Relaxed crystal structures

Mn3Sn(PO4)4 (Pm), relaxed in r2SCAN+U:
{"group": "Pm", "cell": {"a": 4.889, "b": 5.968, "c": 9.845, "beta": 90.61}, "sites": [["Mn", "1a", 0, 0, 0], ["Mn", "1a", 0.3525, 0, 0.495], ["Mn", "1b", 0.5084, 0.5, 0.9325], ["Sn", "1b", 0.8579, 0.5, 0.4332], ["P", "1a", 0.5204, 0, 0.8175], ["P", "1a", 0.821, 0, 0.2998], ["P", "1b", 0.0291, 0.5, 0.1145], ["P", "1b", 0.2946, 0.5, 0.624], ["O", "1a", 0.1235, 0, 0.3243], ["O", "1a", 0.2104, 0, 0.8425], ["O", "1a", 0.5709, 0, 0.667], ["O", "1a", 0.754, 0, 0.1483], ["O", "1b", 0.0932, 0.5, 0.2687], ["O", "1b", 0.2672, 0.5, 0.7767], ["O", "1b", 0.598, 0.5, 0.5888], ["O", "1b", 0.718, 0.5, 0.0956], ["O", "2c", 0.1679, 0.2973, 0.0471], ["O", "2c", 0.1382, 0.3027, 0.5527], ["O", "2c", 0.6639, 0.2023, 0.8884], ["O", "2c", 0.6756, 0.204, 0.3714]]}

MnSnO3 (R-3), relaxed in r2SCAN+U:
{"group": "R-3", "cell": {"a": 5.371, "c": 14.531}, "sites": [["Mn", "6c", 0, 0, 0.1376], ["Sn", "6c", 0, 0, 0.3486], ["O", "18f", 0.0172, 0.3089, 0.254]]}

MnSn(PO4)2 (P21/m), relaxed in r2SCAN+U:
{"group": "P2_1/m", "cell": {"a": 4.952, "b": 5.975, "c": 10.026, "beta": 90.64}, "sites": [["Mn", "2e", 0.0724, 0.25, 0.2234], ["Sn", "2e", 0.435, 0.25, 0.7189], ["P", "2e", 0.6069, 0.25, 0.4129], ["P", "2e", 0.8677, 0.25, 0.9042], ["O", "2e", 0.1675, 0.25, 0.8667], ["O", "2e", 0.307, 0.25, 0.395], ["O", "2e", 0.6865, 0.25, 0.5621], ["O", "2e", 0.8407, 0.25, 0.0521], ["O", "4f", 0.2864, 0.5523, 0.1676], ["O", "4f", 0.253, 0.5459, 0.6569]]}

MnSn(PO4)2 (C2/m), relaxed in r2SCAN+U:
{"group": "C2/m", "cell": {"a": 7.99, "b": 5.294, "c": 6.819, "beta": 88.12}, "sites": [["Sn", "2a", 0, 0, 0], ["Mn", "2c", 0, 0, 0.5], ["P", "4i", 0.3485, 0, 0.2359], ["O", "4i", 0.2462, 0, 0.0494], ["O", "4i", 0.2491, 0, 0.4252], ["O", "8j", 0.4637, 0.2398, 0.2256]]}
